Relaxed structures from a DFT study of cyclo[CH2CH2CH2CH2CH2CH2] adsorbed on Si-terminated tetragonal WSi2(112)

They can include metastable forms and reference structures, such as a clean host or a free molecule. Learned potentials proposed many of the starting structures, and made any amorphous part.

A slab (C6H12Si60W24), relaxed in rev-vdW-DF2 with the first 48 atoms held:
102
Lattice="12.8777 0 0 -3.2607 9.6582 0 0 0 27.5" pbc="T T F"
Si 3.079 3.092 6
Si 9.518 3.092 6
Si -0.154 6.311 6
Si 6.285 6.311 6
Si 3.051 9.531 6
Si 9.49 9.531 6
Si 5.51 2.3 6.67
Si 11.949 2.3 6.67
Si 2.276 5.519 6.67
Si 8.715 5.519 6.67
Si -0.957 8.739 6.67
Si 5.482 8.739 6.67
W 1.479 1.485 7.322
W 7.918 1.485 7.322
W 4.685 4.705 7.322
W 11.124 4.705 7.322
W 1.451 7.924 7.322
W 7.89 7.924 7.322
Si 3.887 0.671 7.973
Si 10.326 0.671 7.973
Si 0.654 3.89 7.973
Si 7.093 3.89 7.973
Si 3.86 7.109 7.973
Si 10.299 7.109 7.973
Si 3.085 3.098 8.643
Si 9.524 3.098 8.643
Si -0.148 6.317 8.643
Si 6.29 6.317 8.643
Si 3.057 9.537 8.643
Si 9.496 9.537 8.643
W 5.493 2.283 9.294
W 11.932 2.283 9.294
W 2.26 5.503 9.294
W 8.699 5.503 9.294
W -0.973 8.722 9.294
W 5.465 8.722 9.294
Si 1.462 1.468 9.946
Si 7.901 1.468 9.946
Si 4.668 4.688 9.946
Si 11.107 4.688 9.946
Si 1.435 7.907 9.946
Si 7.874 7.907 9.946
Si 3.893 0.676 10.616
Si 10.332 0.676 10.616
Si 0.66 3.896 10.616
Si 7.099 3.896 10.616
Si 3.866 7.115 10.616
Si 10.304 7.115 10.616
W 3.077 3.09 11.271
W 9.515 3.09 11.27
W -0.156 6.309 11.27
W 6.283 6.309 11.271
W 3.049 9.529 11.27
W 9.489 9.528 11.268
Si 5.504 2.299 11.882
Si 11.944 2.299 11.88
Si 2.271 5.519 11.882
Si 8.71 5.519 11.881
Si -0.962 8.738 11.882
Si 5.477 8.737 11.879
Si 1.464 1.456 12.766
Si 7.902 1.457 12.761
Si 4.671 4.676 12.766
Si 11.109 4.676 12.763
Si 1.436 7.894 12.765
Si 7.876 7.895 12.767
W 3.917 0.703 13.178
W 10.355 0.704 13.172
W 0.684 3.923 13.177
W 7.123 3.923 13.179
W 3.889 7.143 13.177
W 10.33 7.142 13.176
Si 3.088 3.055 13.887
Si 9.525 3.052 13.887
Si -0.146 6.274 13.886
Si 6.295 6.277 13.889
Si 3.058 9.494 13.886
Si 9.497 9.495 13.879
Si -0.75 2.23 14.384
Si 5.698 2.224 14.39
Si 2.465 5.443 14.389
Si 8.907 5.442 14.388
Si -0.772 8.662 14.39
Si 5.66 8.673 14.383
H 8.238 8.255 16.198
H 0.466 0.412 16.714
H 10.785 1.031 16.863
H -2.485 7.671 17.274
C 8.246 8.015 17.28
H 7.989 6.944 17.359
H 6.2 8.706 17.535
C 0.396 0.097 17.775
C 9.651 8.268 17.833
C 10.82 0.702 17.92
C 7.195 8.875 17.986
H 1.394 0.269 18.212
H -0.397 2.029 18.385
C 12.223 0.961 18.479
H 10.072 1.306 18.459
H 9.697 7.925 18.883
H 7.117 8.563 19.044
H 12.23 0.729 19.56

A slab (C6H12Si60W24), relaxed in rev-vdW-DF2 with the first 48 atoms held:
102
Lattice="12.8777 0 0 -3.2607 9.6582 0 0 0 27.5" pbc="T T F"
Si 3.079 3.092 6
Si 9.518 3.092 6
Si -0.154 6.311 6
Si 6.285 6.311 6
Si 3.051 9.531 6
Si 9.49 9.531 6
Si 5.51 2.3 6.67
Si 11.949 2.3 6.67
Si 2.276 5.519 6.67
Si 8.715 5.519 6.67
Si -0.957 8.739 6.67
Si 5.482 8.739 6.67
W 1.479 1.485 7.322
W 7.918 1.485 7.322
W 4.685 4.705 7.322
W 11.124 4.705 7.322
W 1.451 7.924 7.322
W 7.89 7.924 7.322
Si 3.887 0.671 7.973
Si 10.326 0.671 7.973
Si 0.654 3.89 7.973
Si 7.093 3.89 7.973
Si 3.86 7.109 7.973
Si 10.299 7.109 7.973
Si 3.085 3.098 8.643
Si 9.524 3.098 8.643
Si -0.148 6.317 8.643
Si 6.29 6.317 8.643
Si 3.057 9.537 8.643
Si 9.496 9.537 8.643
W 5.493 2.283 9.294
W 11.932 2.283 9.294
W 2.26 5.503 9.294
W 8.699 5.503 9.294
W -0.973 8.722 9.294
W 5.465 8.722 9.294
Si 1.462 1.468 9.946
Si 7.901 1.468 9.946
Si 4.668 4.688 9.946
Si 11.107 4.688 9.946
Si 1.435 7.907 9.946
Si 7.874 7.907 9.946
Si 3.893 0.676 10.616
Si 10.332 0.676 10.616
Si 0.66 3.896 10.616
Si 7.099 3.896 10.616
Si 3.866 7.115 10.616
Si 10.304 7.115 10.616
W 3.076 3.09 11.271
W 9.516 3.089 11.268
W -0.156 6.309 11.271
W 6.282 6.309 11.27
W 3.049 9.528 11.271
W 9.489 9.527 11.27
Si 5.505 2.298 11.878
Si 11.943 2.299 11.881
Si 2.271 5.519 11.882
Si 8.71 5.518 11.88
Si -0.962 8.738 11.881
Si 5.476 8.738 11.88
Si 1.464 1.455 12.763
Si 7.903 1.455 12.767
Si 4.669 4.676 12.759
Si 11.109 4.675 12.764
Si 1.438 7.895 12.764
Si 7.876 7.893 12.761
W 3.916 0.704 13.177
W 10.358 0.703 13.176
W 0.683 3.923 13.178
W 7.122 3.923 13.172
W 3.89 7.142 13.178
W 10.329 7.142 13.177
Si 3.085 3.054 13.887
Si 9.524 3.052 13.88
Si -0.146 6.272 13.887
Si 6.293 6.268 13.888
Si 3.061 9.496 13.888
Si 9.499 9.489 13.887
Si -0.735 2.215 14.386
Si 5.685 2.235 14.38
Si 2.466 5.441 14.389
Si 8.905 5.439 14.384
Si -0.763 8.656 14.388
Si 5.681 8.653 14.383
H 8.197 1.691 16.171
H 10.173 3.352 16.696
H 7.675 4.163 16.847
H 10.299 0.934 17.238
H 7.846 0.394 17.321
C 8.186 1.442 17.25
H 6.199 2.287 17.511
C 9.607 1.582 17.804
C 10.081 3.037 17.756
C 7.682 3.829 17.903
C 7.204 2.376 17.961
H 11.09 3.129 18.191
H 6.983 4.488 18.442
H 9.44 5.021 18.377
C 9.1 3.976 18.465
H 9.627 1.228 18.851
H 7.101 2.066 19.018
H 9.088 3.737 19.545

A slab (C6H12Si60W24), relaxed in rev-vdW-DF2 with the first 48 atoms held:
102
Lattice="12.8777 0 0 -3.2607 9.6582 0 0 0 27.5" pbc="T T F"
Si 3.079 3.092 6
Si 9.518 3.092 6
Si -0.154 6.311 6
Si 6.285 6.311 6
Si 3.051 9.531 6
Si 9.49 9.531 6
Si 5.51 2.3 6.67
Si 11.949 2.3 6.67
Si 2.276 5.519 6.67
Si 8.715 5.519 6.67
Si -0.957 8.739 6.67
Si 5.482 8.739 6.67
W 1.479 1.485 7.322
W 7.918 1.485 7.322
W 4.685 4.705 7.322
W 11.124 4.705 7.322
W 1.451 7.924 7.322
W 7.89 7.924 7.322
Si 3.887 0.671 7.973
Si 10.326 0.671 7.973
Si 0.654 3.89 7.973
Si 7.093 3.89 7.973
Si 3.86 7.109 7.973
Si 10.299 7.109 7.973
Si 3.085 3.098 8.643
Si 9.524 3.098 8.643
Si -0.148 6.317 8.643
Si 6.29 6.317 8.643
Si 3.057 9.537 8.643
Si 9.496 9.537 8.643
W 5.493 2.283 9.294
W 11.932 2.283 9.294
W 2.26 5.503 9.294
W 8.699 5.503 9.294
W -0.973 8.722 9.294
W 5.465 8.722 9.294
Si 1.462 1.468 9.946
Si 7.901 1.468 9.946
Si 4.668 4.688 9.946
Si 11.107 4.688 9.946
Si 1.435 7.907 9.946
Si 7.874 7.907 9.946
Si 3.893 0.676 10.616
Si 10.332 0.676 10.616
Si 0.66 3.896 10.616
Si 7.099 3.896 10.616
Si 3.866 7.115 10.616
Si 10.304 7.115 10.616
W 3.076 3.09 11.271
W 9.515 3.09 11.268
W -0.156 6.309 11.271
W 6.282 6.309 11.27
W 3.049 9.528 11.271
W 9.489 9.528 11.27
Si 5.505 2.299 11.88
Si 11.943 2.3 11.88
Si 2.271 5.519 11.882
Si 8.711 5.517 11.882
Si -0.962 8.737 11.882
Si 5.476 8.738 11.88
Si 1.465 1.455 12.763
Si 7.903 1.457 12.766
Si 4.669 4.676 12.762
Si 11.108 4.676 12.767
Si 1.438 7.896 12.765
Si 7.875 7.894 12.76
W 3.917 0.704 13.178
W 10.357 0.703 13.171
W 0.684 3.924 13.177
W 7.123 3.924 13.176
W 3.89 7.142 13.178
W 10.328 7.141 13.178
Si 3.086 3.055 13.886
Si 9.528 3.053 13.879
Si -0.146 6.274 13.887
Si 6.292 6.272 13.887
Si 3.062 9.496 13.889
Si 9.497 9.491 13.887
Si -0.737 2.219 14.383
Si 5.689 2.232 14.383
Si 2.466 5.443 14.388
Si 8.896 5.445 14.389
Si -0.767 8.661 14.39
Si 5.677 8.659 14.383
H 8.342 1.716 16.201
H 10.264 3.46 16.695
H 10.757 0.879 16.802
C 8.129 1.725 17.288
H 7.894 3.886 17.312
H 7.049 1.52 17.395
H 5.465 9.303 17.497
C 8.466 3.109 17.85
C 9.968 3.396 17.762
C 10.453 0.915 17.866
C 8.953 0.622 17.958
H 10.2 4.38 18.204
H 11.87 2.501 18.324
H 11.031 0.131 18.382
C 10.792 2.295 18.437
H 8.149 3.16 18.908
H 8.66 0.542 19.022
H 10.582 2.3 19.523

A slab (C6H12Si60W24), relaxed in rev-vdW-DF2 with the first 48 atoms held:
102
Lattice="12.8777 0 0 -3.2607 9.6582 0 0 0 27.5" pbc="T T F"
Si 3.079 3.092 6
Si 9.518 3.092 6
Si -0.154 6.311 6
Si 6.285 6.311 6
Si 3.051 9.531 6
Si 9.49 9.531 6
Si 5.51 2.3 6.67
Si 11.949 2.3 6.67
Si 2.276 5.519 6.67
Si 8.715 5.519 6.67
Si -0.957 8.739 6.67
Si 5.482 8.739 6.67
W 1.479 1.485 7.322
W 7.918 1.485 7.322
W 4.685 4.705 7.322
W 11.124 4.705 7.322
W 1.451 7.924 7.322
W 7.89 7.924 7.322
Si 3.887 0.671 7.973
Si 10.326 0.671 7.973
Si 0.654 3.89 7.973
Si 7.093 3.89 7.973
Si 3.86 7.109 7.973
Si 10.299 7.109 7.973
Si 3.085 3.098 8.643
Si 9.524 3.098 8.643
Si -0.148 6.317 8.643
Si 6.29 6.317 8.643
Si 3.057 9.537 8.643
Si 9.496 9.537 8.643
W 5.493 2.283 9.294
W 11.932 2.283 9.294
W 2.26 5.503 9.294
W 8.699 5.503 9.294
W -0.973 8.722 9.294
W 5.465 8.722 9.294
Si 1.462 1.468 9.946
Si 7.901 1.468 9.946
Si 4.668 4.688 9.946
Si 11.107 4.688 9.946
Si 1.435 7.907 9.946
Si 7.874 7.907 9.946
Si 3.893 0.676 10.616
Si 10.332 0.676 10.616
Si 0.66 3.896 10.616
Si 7.099 3.896 10.616
Si 3.866 7.115 10.616
Si 10.304 7.115 10.616
W 3.076 3.09 11.27
W 9.516 3.089 11.267
W -0.156 6.309 11.271
W 6.282 6.31 11.27
W 3.05 9.528 11.271
W 9.489 9.528 11.27
Si 5.505 2.299 11.88
Si 11.944 2.299 11.881
Si 2.271 5.519 11.882
Si 8.711 5.518 11.879
Si -0.962 8.738 11.882
Si 5.477 8.738 11.881
Si 1.464 1.455 12.764
Si 7.903 1.456 12.766
Si 4.669 4.676 12.761
Si 11.11 4.675 12.765
Si 1.438 7.896 12.765
Si 7.876 7.894 12.761
W 3.917 0.704 13.178
W 10.358 0.704 13.175
W 0.684 3.923 13.178
W 7.122 3.924 13.172
W 3.89 7.143 13.179
W 10.329 7.143 13.177
Si 3.086 3.054 13.886
Si 9.525 3.054 13.877
Si -0.145 6.273 13.887
Si 6.292 6.27 13.887
Si 3.062 9.495 13.888
Si 9.499 9.491 13.886
Si -0.737 2.218 14.387
Si 5.693 2.231 14.385
Si 2.468 5.441 14.39
Si 8.901 5.444 14.383
Si -0.764 8.659 14.389
Si 5.681 8.656 14.385
H 8.31 1.789 16.18
H 10.188 3.588 16.652
H 7.638 4.233 16.838
H 10.479 1.19 17.218
C 8.337 1.556 17.263
H 8.069 0.488 17.353
H 6.304 2.272 17.55
C 10.132 3.28 17.716
C 9.755 1.798 17.788
C 7.688 3.913 17.897
C 7.308 2.433 17.981
H 11.139 3.443 18.136
H 9.371 5.225 18.322
C 9.102 4.161 18.431
H 6.956 4.531 18.443
H 9.817 1.458 18.839
H 7.246 2.13 19.043
H 9.125 3.938 19.514

A slab (C6H12Si60W24), relaxed in rev-vdW-DF2 with the first 48 atoms held:
102
Lattice="12.8777 0 0 -3.2607 9.6582 0 0 0 27.5" pbc="T T F"
Si 3.079 3.092 6
Si 9.518 3.092 6
Si -0.154 6.311 6
Si 6.285 6.311 6
Si 3.051 9.531 6
Si 9.49 9.531 6
Si 5.51 2.3 6.67
Si 11.949 2.3 6.67
Si 2.276 5.519 6.67
Si 8.715 5.519 6.67
Si -0.957 8.739 6.67
Si 5.482 8.739 6.67
W 1.479 1.485 7.322
W 7.918 1.485 7.322
W 4.685 4.705 7.322
W 11.124 4.705 7.322
W 1.451 7.924 7.322
W 7.89 7.924 7.322
Si 3.887 0.671 7.973
Si 10.326 0.671 7.973
Si 0.654 3.89 7.973
Si 7.093 3.89 7.973
Si 3.86 7.109 7.973
Si 10.299 7.109 7.973
Si 3.085 3.098 8.643
Si 9.524 3.098 8.643
Si -0.148 6.317 8.643
Si 6.29 6.317 8.643
Si 3.057 9.537 8.643
Si 9.496 9.537 8.643
W 5.493 2.283 9.294
W 11.932 2.283 9.294
W 2.26 5.503 9.294
W 8.699 5.503 9.294
W -0.973 8.722 9.294
W 5.465 8.722 9.294
Si 1.462 1.468 9.946
Si 7.901 1.468 9.946
Si 4.668 4.688 9.946
Si 11.107 4.688 9.946
Si 1.435 7.907 9.946
Si 7.874 7.907 9.946
Si 3.893 0.676 10.616
Si 10.332 0.676 10.616
Si 0.66 3.896 10.616
Si 7.099 3.896 10.616
Si 3.866 7.115 10.616
Si 10.304 7.115 10.616
W 3.077 3.091 11.271
W 9.517 3.091 11.268
W -0.156 6.31 11.27
W 6.283 6.31 11.27
W 3.05 9.528 11.272
W 9.489 9.529 11.269
Si 5.505 2.298 11.877
Si 11.946 2.298 11.882
Si 2.272 5.519 11.882
Si 8.712 5.519 11.883
Si -0.962 8.738 11.882
Si 5.478 8.737 11.882
Si 1.463 1.457 12.767
Si 7.906 1.458 12.766
Si 4.668 4.677 12.763
Si 11.109 4.679 12.762
Si 1.437 7.897 12.764
Si 7.876 7.896 12.765
W 3.917 0.703 13.176
W 10.357 0.703 13.171
W 0.683 3.923 13.178
W 7.123 3.924 13.171
W 3.89 7.142 13.178
W 10.328 7.141 13.178
Si 3.087 3.057 13.887
Si 9.529 3.059 13.88
Si -0.145 6.276 13.884
Si 6.294 6.273 13.886
Si 3.062 9.495 13.888
Si 9.5 9.498 13.884
Si 5.688 2.232 14.375
Si 12.12 2.232 14.393
Si 2.46 5.446 14.39
Si 8.892 5.448 14.394
Si -0.769 8.662 14.391
Si 5.674 8.659 14.39
H 8.678 1.815 16.231
H 7.089 3.775 16.922
H 6.23 1.289 16.991
H 10.022 1.381 17.293
C 8.98 1.743 17.295
H 9.528 3.846 17.382
H 4.856 9.415 17.488
C 8.889 3.132 17.931
C 8.063 0.737 17.993
C 6.617 1.238 18.03
C 7.441 3.63 17.961
H 7.382 4.616 18.451
H 5.971 0.521 18.564
H 5.476 2.986 18.637
C 6.519 2.629 18.663
H 8.418 0.577 19.028
H 9.283 3.088 18.963
H 6.801 2.56 19.73
